Relaxed crystal structures

AgPt4Te4 (P-3m1), relaxed in r2SCAN+D4:
{"group": "P-3m1", "cell": {"a": 3.955, "c": 14.805}, "sites": [["Ag", "1a", 0, 0, 0], ["Te", "2d", "1/3", "2/3", 0.132], ["Pt", "2d", "1/3", "2/3", 0.7775], ["Pt", "2c", 0, 0, 0.3212], ["Te", "2d", "1/3", "2/3", 0.405]]}

Li2Te7 (P-3m1), relaxed in r2SCAN+D4:
{"group": "P-3m1", "cell": {"a": 4.295, "c": 16.547}, "sites": [["Li", "2d", "1/3", "2/3", 0.0643], ["Te", "2c", 0, 0, 0.3102], ["Te", "1a", 0, 0, 0], ["Te", "2d", "1/3", "2/3", 0.4187], ["Te", "2d", "1/3", "2/3", 0.7997]]}

LiPt4Te4 (P-3m1), relaxed in r2SCAN+D4:
{"group": "P-3m1", "cell": {"a": 3.978, "c": 14.543}, "sites": [["Li", "1a", 0, 0, 0], ["Te", "2d", "1/3", "2/3", 0.131], ["Pt", "2d", "1/3", "2/3", 0.7814], ["Pt", "2c", 0, 0, 0.3194], ["Te", "2d", "1/3", "2/3", 0.4042]]}

Zr4P2Te3 (P-3m1), relaxed in r2SCAN+rVV10:
{"group": "P-3m1", "cell": {"a": 3.844, "c": 16.663}, "sites": [["Te", "1a", 0, 0, 0], ["Zr", "2d", "1/3", "2/3", 0.1248], ["P", "2d", "1/3", "2/3", 0.7967], ["Zr", "2c", 0, 0, 0.2879], ["Te", "2d", "1/3", "2/3", 0.401]]}

Ge2Sb4Te3 (P-3m1), relaxed in r2SCAN+D4:
{"group": "P-3m1", "cell": {"a": 4.159, "c": 17.256}, "sites": [["Te", "1a", 0, 0, 0], ["Ge", "2d", "1/3", "2/3", 0.1036], ["Te", "2d", "1/3", "2/3", 0.8053], ["Sb", "2c", 0, 0, 0.3351], ["Sb", "2d", "1/3", "2/3", 0.4286]]}

Bi2Pt3Te4 (P-3m1), relaxed in r2SCAN+D4:
{"group": "P-3m1", "cell": {"a": 4.075, "c": 16.014}, "sites": [["Pt", "1a", 0, 0, 0], ["Te", "2d", "1/3", "2/3", 0.0849], ["Bi", "2d", "1/3", "2/3", 0.7522], ["Pt", "2c", 0, 0, 0.3378], ["Te", "2d", "1/3", "2/3", 0.4192]]}

Bi2Pt3Te4 (P-3m1), relaxed in r2SCAN+D4:
{"group": "P-3m1", "cell": {"a": 4.051, "c": 16.196}, "sites": [["Pt", "1a", 0, 0, 0], ["Bi", "2d", "1/3", "2/3", 0.09], ["Te", "2d", "1/3", "2/3", 0.7483], ["Pt", "2c", 0, 0, 0.3377], ["Te", "2d", "1/3", "2/3", 0.4204]]}

Bi2Pt2AuTe4 (P-3m1), relaxed in r2SCAN+rVV10:
{"group": "P-3m1", "cell": {"a": 4.13, "c": 15.653}, "sites": [["Au", "1a", 0, 0, 0], ["Te", "2d", "1/3", "2/3", 0.0963], ["Bi", "2d", "1/3", "2/3", 0.7533], ["Pt", "2c", 0, 0, 0.3392], ["Te", "2d", "1/3", "2/3", 0.4192]]}

Bi2PtIr2Te4 (P-3m1), relaxed in r2SCAN+rVV10:
{"group": "P-3m1", "cell": {"a": 3.979, "c": 16.386}, "sites": [["Pt", "1a", 0, 0, 0], ["Bi", "2d", "1/3", "2/3", 0.0929], ["Te", "2d", "1/3", "2/3", 0.7468], ["Ir", "2c", 0, 0, 0.3363], ["Te", "2d", "1/3", "2/3", 0.4178]]}

Bi2Pt2RhTe4 (P-3m1), relaxed in r2SCAN+rVV10:
{"group": "P-3m1", "cell": {"a": 4.017, "c": 16.131}, "sites": [["Rh", "1a", 0, 0, 0], ["Bi", "2d", "1/3", "2/3", 0.0874], ["Te", "2d", "1/3", "2/3", 0.7525], ["Pt", "2c", 0, 0, 0.3354], ["Te", "2d", "1/3", "2/3", 0.419]]}

Bi2Pt2AuTe4 (P-3m1), relaxed in r2SCAN+D4:
{"group": "P-3m1", "cell": {"a": 4.084, "c": 16.07}, "sites": [["Au", "1a", 0, 0, 0], ["Bi", "2d", "1/3", "2/3", 0.0965], ["Te", "2d", "1/3", "2/3", 0.7471], ["Pt", "2c", 0, 0, 0.3389], ["Te", "2d", "1/3", "2/3", 0.4222]]}

Pt2AuSb2Te4 (P-3m1), relaxed in r2SCAN+rVV10:
{"group": "P-3m1", "cell": {"a": 4.065, "c": 15.527}, "sites": [["Au", "1a", 0, 0, 0], ["Sb", "2d", "1/3", "2/3", 0.0908], ["Te", "2d", "1/3", "2/3", 0.7566], ["Pt", "2c", 0, 0, 0.3327], ["Te", "2d", "1/3", "2/3", 0.419]]}

Bi2Pt2AuTe4 (C2/m), relaxed in r2SCAN+D4:
{"group": "C2/m", "cell": {"a": 12.859, "b": 4.02, "c": 9.161, "beta": 93.25}, "sites": [["Au", "2a", 0, 0, 0], ["Pt", "4i", 0.3364, 0, 0.658], ["Te", "4i", 0.1908, 0, 0.1546], ["Bi", "4i", 0.5371, 0, 0.7843], ["Te", "4i", 0.864, 0, 0.4646]]}

Bi2Pt2AuTe4 (Pbca), relaxed in r2SCAN+D4:
{"group": "Pbca", "cell": {"a": 6.676, "b": 20.603, "c": 6.677}, "sites": [["Bi", "8c", 0.1266, 0.0474, 0.3776], ["Pt", "8c", 0.0139, 0.1744, 0.5037], ["Au", "4a", 0, 0, 0], ["Te", "8c", 0.1119, 0.7076, 0.369], ["Te", "8c", 0.1655, 0.125, 0.8491]]}
